Computed properties of CdZn3W4S16 (P2)

CdZn3W4S16 was modelled from MgZn3W4O16 (P2; itself a constructed crystal) by replacing Mg by Cd, then replacing O by S.

Method
Structure relaxed by PBEsol in our DFT code. Also run on that structure: the hybrid PBE0-1/3+SOC (our DFT code).

Computing times, on virtual CPUs of a shared AMD EPYC server
Method | k-points | One run
PBEsol (our DFT code) | 3×3×3 | 68 s on 1 CPU
r2SCAN (VASP) | 3×3×3 | not given
mBEEF (VASP) | 3×3×3 | not given
HSE06 (our DFT code) | 2×2×2 | 64 s on 2 CPUs
PBE0-1/3+SOC (our DFT code) | 2×2×2 | 6.4 min on 6 CPUs
One run is the wall time to compute the 24-atom cell from scratch, at fixed geometry with those k-points, plus any analysis of its bands, orbitals and charges, which differs between methods.

The formation energy's elemental references include the S8 molecule. PBE0-1/3 is a global hybrid on PBE, with a third of exact exchange in place of PBE0's quarter. PBE0-1/3 typically makes a semiconductor's gap 1.1 eV too wide.

Structure
The crystal is monoclinic, P2 (No. 3), with a = 7.890 Å, b = 7.286 Å, c = 8.186 Å, β = 93.4°. Its sites are S 2e (0.036, 0.707, 0.202), 2e (0.041, 0.250, 0.232), 2e (0.209, 0.425, 0.523), 2e (0.213, 0.960, 0.551), 2e (0.697, 0.946, 0.072), 2e (0.708, 0.420, 0.020), 2e (0.452, 0.240, 0.270), 2e (0.463, 0.705, 0.308); Cd 1a (0, 0.015, 0); Zn 1d (1/2, 0.047, 1/2), 2e (0.748, 0.620, 0.246); W 1b (0, 0.157, 1/2), 1c (1/2, 0.153, 0), 2e (0.250, 0.512, 0.252). Zn has 6 S at 2.36 to 2.99 Å; Cd has 6 S at 2.55 to 2.79 Å; W has 6 S at 2.22 to 2.55 Å.

Properties
Property | PBEsol | PBE0-1/3+SOC
Band gap (eV) | 0.00 | 0.91
Formation energy (eV/atom) | −0.398 | n/a
Volume per atom (Å³) | 19.57 | n/a
Highest TO phonon at Γ (cm⁻¹) | 450 | n/a

It has no band gap in PBEsol. The hybrid PBE0-1/3 in the program VASP has no result, as it ends with partly filled bands, in which exact exchange at long range can trap a run.

Stability
At 0 K, PBEsol finds a vibration that is very soft or unstable.